Relaxed structures from a DFT study of an ordered monolayer of the amine C4H11N (R-NH2 → RNH2*, R = butyl) on bare Ru(0001)

They can include metastable forms, forms that only their symmetry keeps from distorting, and reference structures, such as a clean host or a free molecule. Many lattices were held, and may come from another functional. Learned potentials proposed many of the starting structures, and made any amorphous part.

A slab (4 C, 11 H, 1 N and 12 Ru atoms), relaxed in rev-vdW-DF2 with the first 6 atoms held:
28
Lattice="-4.0455 -2.3357 0 0 -4.6713 0 0 0 30" pbc="T T F"
Ru -2.697 -3.114 1
Ru 0 -3.114 1
Ru -1.349 -0.779 1
Ru -1.349 -3.893 3.126
Ru -2.697 -1.557 3.126
Ru 0 -1.557 3.126
Ru -4.042 -5.453 5.263
Ru -1.348 -5.449 5.267
Ru -2.69 -3.114 5.261
Ru -2.708 -6.228 7.313
Ru -1.351 -3.895 7.314
Ru -4.036 -3.889 7.408
N -0.23 -1.59 9.624
H -1.175 -1.179 9.66
H -0.324 -2.595 9.818
H -3.226 -2.229 10.225
H -2.394 -3.756 10.535
C -3.384 -3.263 10.59
H -0.894 -5.107 11.999
C -3.949 -3.27 12.01
H -0.095 -1.978 12.326
H -2.865 -6.211 12.726
H -2.056 -3.076 13.031
C -3.047 -2.586 13.036
H -0.534 -4.401 14.506
C -3.621 -2.61 14.453
H -3.81 -3.644 14.789
H -2.931 -2.144 15.174

A slab (4 C, 11 H, 1 N and 12 Ru atoms), relaxed in rev-vdW-DF2 with the first 6 atoms held:
28
Lattice="-4.0455 -2.3357 0 0 -4.6713 0 0 0 30" pbc="T T F"
Ru -2.697 -3.114 1
Ru 0 -3.114 1
Ru -1.349 -0.779 1
Ru -1.349 -3.893 3.126
Ru -2.697 -1.557 3.126
Ru 0 -1.557 3.126
Ru -4.041 -5.45 5.263
Ru -2.699 -3.113 5.262
Ru -1.347 -0.782 5.264
Ru -4.039 -3.905 7.313
Ru -2.683 -1.554 7.314
Ru -1.354 -3.889 7.409
N -1.142 -3.999 9.623
H -0.997 -5.015 9.72
H -0.224 -3.545 9.732
H -3.091 -3.949 10.369
H -2.222 -2.412 10.444
C -2.109 -3.5 10.613
C -1.697 -3.813 12.05
H -1.583 -4.91 12.158
H -0.696 -3.382 12.247
H -3.69 -3.709 12.875
H -2.775 -2.207 13.016
C -2.685 -3.306 13.099
C -2.287 -3.686 14.525
H -2.229 -4.782 14.64
H -1.298 -3.274 14.788
H -3.013 -3.31 15.262

A slab (4 C, 11 H, 1 N and 12 Ru atoms), relaxed in rev-vdW-DF2 with the first 6 atoms held:
28
Lattice="-4.0455 -2.3357 0 0 -4.6713 0 0 0 30" pbc="T T F"
Ru -2.697 -3.114 1
Ru 0 -3.114 1
Ru -1.349 -0.779 1
Ru -1.349 -3.893 3.126
Ru -2.697 -1.557 3.126
Ru 0 -1.557 3.126
Ru -2.694 -3.116 5.263
Ru 0 -3.112 5.263
Ru -1.345 -0.776 5.262
Ru -1.346 -3.9 7.313
Ru -0.001 -1.561 7.312
Ru -2.695 -6.219 7.407
N -2.719 -1.78 9.617
H -3.557 -2.375 9.7
H -1.897 -2.386 9.752
H -3.612 -4.712 10.346
H -1.846 -4.733 10.426
C -2.746 -5.355 10.598
C -2.82 -5.861 12.037
H -3.73 -6.483 12.151
H -1.965 -1.868 12.227
H -3.675 -4.067 12.885
H -1.914 -4.143 12.986
C -2.831 -4.753 13.088
C -2.936 -5.291 14.514
H -3.869 -5.863 14.654
H -2.095 -1.295 14.747
H -2.928 -4.477 15.257

A slab (8 C, 22 H, 2 N and 28 Ru atoms), relaxed in rev-vdW-DF2 with the first 14 atoms held:
60
Lattice="-9.4395 2.3357 0 0 -4.6713 0 0 0 30" pbc="T T F"
Ru -5.394 -3.114 1
Ru -2.697 -3.114 1
Ru 0 -3.114 1
Ru -6.742 -0.779 1
Ru -4.045 -0.779 1
Ru -1.349 -0.779 1
Ru -8.091 1.557 1
Ru -1.349 -3.893 3.126
Ru -8.091 -1.557 3.126
Ru -5.394 -1.557 3.126
Ru -2.697 -1.557 3.126
Ru 0 -1.557 3.126
Ru -6.742 0.779 3.126
Ru -4.045 0.779 3.126
Ru -5.391 -3.114 5.27
Ru -2.691 -3.114 5.269
Ru -9.438 -0.786 5.263
Ru -6.741 -0.783 5.252
Ru -4.044 -0.785 5.264
Ru -1.353 -0.778 5.267
Ru -8.091 1.556 5.271
Ru -1.34 -3.894 7.322
Ru -8.066 -1.563 7.325
Ru -5.411 -1.563 7.328
Ru -2.694 -1.572 7.32
Ru -6.739 0.768 7.317
Ru -0.001 -1.56 7.406
Ru -4.052 0.774 7.406
N -4.006 0.687 9.627
N -9.244 0.764 9.624
H -3.147 -3.465 9.849
H -3.813 -0.312 9.784
H -8.992 -0.218 9.807
H -8.394 1.331 9.755
H -6.027 0.57 10.111
H -5.343 -2.475 10.19
H -1.803 -1.665 10.208
H -1.083 -0.055 10.257
C -0.889 -1.116 10.509
C -5.141 1.14 10.452
C -0.604 -1.3 11.998
C -4.922 0.963 11.952
H -0.394 -2.37 12.199
H -4.712 -0.102 12.172
H -4.02 -3.146 12.268
H -9.127 1.59 12.274
H -6.361 -2.199 12.527
H -2.693 -1.341 12.544
H -7.008 0.827 12.473
H -1.938 0.247 12.7
C -6.125 1.419 12.776
C -1.767 -0.832 12.873
C -5.901 1.277 14.281
C -1.544 -1.09 14.362
H -5.045 -2.785 14.615
H -1.418 -2.167 14.562
H -5.686 0.229 14.55
H -0.637 -0.577 14.723
H -6.784 1.595 14.857
H -2.393 -0.734 14.966

A slab (8 C, 22 H, 2 N and 28 Ru atoms), relaxed in rev-vdW-DF2 with the first 14 atoms held:
60
Lattice="-5.394 -4.6713 0 1.3485 -7.007 0 0 0 30" pbc="T T F"
Ru -4.045 -10.121 1
Ru -2.697 -7.786 1
Ru 0 -7.786 1
Ru -4.045 -5.45 1
Ru -1.348 -5.45 1
Ru -2.697 -3.114 1
Ru 0 -3.114 1
Ru -4.045 -8.564 3.126
Ru -1.348 -8.564 3.126
Ru -2.697 -6.228 3.126
Ru 0 -6.228 3.126
Ru -4.045 -3.893 3.126
Ru -1.348 -3.893 3.126
Ru 0 -1.557 3.126
Ru -4.047 -10.121 5.251
Ru -2.694 -7.788 5.275
Ru -0.002 -7.79 5.263
Ru -1.348 -5.454 5.262
Ru -4.045 -5.45 5.27
Ru -2.689 -3.114 5.286
Ru -0.003 -3.118 5.268
Ru -4.051 -8.563 7.316
Ru -2.725 -6.227 7.317
Ru 0.038 -6.244 7.321
Ru -4.087 -3.904 7.328
Ru 0.046 -1.543 7.335
Ru -1.365 -8.548 7.398
Ru -1.341 -3.931 7.401
N -1.346 -8.304 9.621
H -0.344 -4.863 9.597
N -1.081 -4.134 9.621
H -0.943 -7.357 9.68
H -0.602 -3.28 9.942
H -1.974 -1.931 9.98
H -3.073 -9.365 10.146
H -3.266 -7.62 10.06
H -2.528 -5.525 10.177
H -3.045 -3.869 10.33
C -2.583 -8.413 10.421
C -2.186 -4.532 10.52
C -2.373 -8.325 11.931
C -1.807 -4.539 11.998
H -1.942 -7.344 12.201
H -1.012 -5.288 12.177
H -4.117 -9.516 12.349
H -1.632 -9.08 12.252
H -1.36 -3.562 12.268
H -4.417 -7.781 12.358
C -3.688 -8.55 12.677
H -3.434 -5.796 12.674
H -3.789 -4.077 12.728
C -2.992 -4.816 12.923
C -3.553 -8.537 14.198
C -2.591 -4.775 14.397
H -2.874 -9.331 14.544
H -3.15 -7.577 14.557
H -1.809 -5.521 14.616
H -4.527 -8.694 14.689
H -2.183 -3.786 14.666
H -3.445 -4.977 15.061

A slab (8 C, 22 H, 2 N and 28 Ru atoms), relaxed in rev-vdW-DF2 with the first 14 atoms held:
60
Lattice="-9.4395 2.3357 0 0 -4.6713 0 0 0 30" pbc="T T F"
Ru -5.394 -3.114 1
Ru -2.697 -3.114 1
Ru 0 -3.114 1
Ru -6.742 -0.779 1
Ru -4.045 -0.779 1
Ru -1.349 -0.779 1
Ru -8.091 1.557 1
Ru -1.349 -3.893 3.126
Ru -8.091 -1.557 3.126
Ru -5.394 -1.557 3.126
Ru -2.697 -1.557 3.126
Ru 0 -1.557 3.126
Ru -6.742 0.779 3.126
Ru -4.045 0.779 3.126
Ru -5.393 -3.122 5.263
Ru -2.695 -3.118 5.253
Ru -9.436 -0.786 5.262
Ru -6.742 -0.779 5.27
Ru -4.042 -0.779 5.27
Ru -1.344 -0.78 5.27
Ru -8.083 1.556 5.266
Ru -1.369 -3.897 7.324
Ru -8.094 -1.566 7.32
Ru -2.694 -1.569 7.318
Ru -6.742 0.776 7.32
Ru -4.024 0.776 7.327
Ru -5.382 -1.565 7.406
Ru -9.432 0.766 7.406
N -5.461 -1.578 9.634
N -0.216 -1.516 9.623
H -1.108 -2.022 9.733
H -6.373 -1.129 9.784
H -0.405 -0.517 9.785
H -5.566 -2.575 9.86
H -4.151 0.019 9.964
H -8.482 -0.77 10.254
H -7.683 0.81 10.296
H -3.505 -1.569 10.365
C -4.411 -0.941 10.452
C -8.631 0.289 10.537
C -4.802 -0.712 11.909
H -5.72 -0.091 11.946
H -0.355 0.086 11.988
C -8.97 0.425 12.02
H -3.397 -3.761 12.16
H -0.503 -2.4 12.224
H -8.049 -2.322 12.269
H -5.059 -1.674 12.396
C -9.008 1.861 12.524
H -8.216 -0.136 12.602
H -2.79 -0.66 12.698
C -3.689 -0.015 12.695
C -9.249 1.953 14.03
C -4.093 0.321 14.129
H -4.97 0.991 14.146
H -0.772 -0.846 14.308
H -9.268 -1.675 14.379
H -8.457 1.427 14.589
H -3.28 -3.848 14.675
H -4.361 -0.588 14.692

A slab (4 C, 11 H, 1 N and 16 Ru atoms), relaxed in rev-vdW-DF2 with the first 8 atoms held:
32
Lattice="-5.394 0 0 0 -4.6713 0 0 0 30" pbc="T T F"
Ru -2.697 -3.114 1
Ru 0 -3.114 1
Ru -4.045 -0.779 1
Ru -1.349 -0.779 1
Ru -4.045 -3.893 3.126
Ru -1.349 -3.893 3.126
Ru -2.697 -1.557 3.126
Ru 0 -1.557 3.126
Ru -4.047 -0.784 5.25
Ru -2.695 -3.119 5.266
Ru -0.001 -3.12 5.27
Ru -1.347 -0.789 5.251
Ru -4.038 -3.898 7.321
Ru -5.365 -1.552 7.318
Ru -2.724 -1.558 7.32
Ru -1.348 -3.916 7.398
N -1.193 -3.675 9.615
H -0.298 -3.162 9.603
H -1.931 -2.992 9.828
H -2.967 -1.124 10.077
H -0.506 -0.873 10.251
C -1.162 -0.071 10.639
C -2.551 -0.597 10.964
H -3.235 -4.414 11.13
H -0.695 -4.351 11.566
H -4.392 -2.545 11.651
H -1.859 -2.341 12.053
C -2.561 -1.499 12.2
C -3.954 -2.036 12.527
H -4.638 -1.218 12.806
H -2.169 -0.935 13.068
H -3.929 -2.755 13.362

A slab (4 C, 11 H, 1 N and 16 Ru atoms), relaxed in rev-vdW-DF2 with the first 8 atoms held:
32
Lattice="2.697 4.6713 0 -2.697 4.6713 0 0 0 30" pbc="T T F"
Ru 0 1.557 1
Ru -1.348 3.893 1
Ru 1.348 3.893 1
Ru 0 6.228 1
Ru 0 3.114 3.126
Ru -1.349 5.45 3.126
Ru 1.348 5.45 3.126
Ru 0 7.786 3.126
Ru -0.001 1.559 5.24
Ru -1.344 3.893 5.268
Ru 1.349 3.896 5.275
Ru 0.002 6.226 5.273
Ru -0.007 3.107 7.317
Ru -1.353 5.447 7.313
Ru 1.351 5.449 7.32
Ru 0.006 7.79 7.393
N -0.132 7.659 9.615
H 1.55 2.855 9.701
H 0.302 6.749 9.816
H -2.274 4.986 9.949
H -0.308 3.437 10.275
C -2.337 4.048 10.533
C -0.981 3.686 11.121
H 2.324 4.205 11.347
H -0.552 4.583 11.605
H 1.269 6.299 11.65
H 1.065 1.957 11.946
C -1.028 2.539 12.133
C 0.341 2.223 12.733
H 0.956 7.467 12.939
H 0.746 3.093 13.277
H 0.292 1.381 13.442

A slab (4 C, 11 H, 1 N and 16 Ru atoms), relaxed in rev-vdW-DF2 with the first 8 atoms held:
32
Lattice="-5.394 0 0 0 -4.6713 0 0 0 30" pbc="T T F"
Ru -2.697 -3.114 1
Ru 0 -3.114 1
Ru -4.045 -0.779 1
Ru -1.349 -0.779 1
Ru -4.045 -3.893 3.126
Ru -1.349 -3.893 3.126
Ru -2.697 -1.557 3.126
Ru 0 -1.557 3.126
Ru -2.696 -3.124 5.256
Ru -0.003 -3.123 5.253
Ru -4.041 -0.781 5.266
Ru -1.351 -0.78 5.264
Ru -4.068 -3.899 7.324
Ru -1.315 -3.904 7.322
Ru -5.39 -1.565 7.313
Ru -2.702 -1.572 7.399
N -2.536 -1.609 9.63
H -1.545 -1.87 9.686
H -3.595 -3.393 9.848
H -2.603 -0.634 9.941
H -5.035 -1.242 10.073
C -3.36 -2.507 10.472
C -4.653 -1.846 10.926
H -0.006 -2.64 11.112
H -2.776 -2.844 11.354
H -0.954 -4.501 11.784
H -3.822 -0.147 12
C -4.534 -0.973 12.176
C -0.493 -0.404 12.606
H -1.192 -1.213 12.875
H -4.106 -1.572 13.002
H -0.401 -4.408 13.477
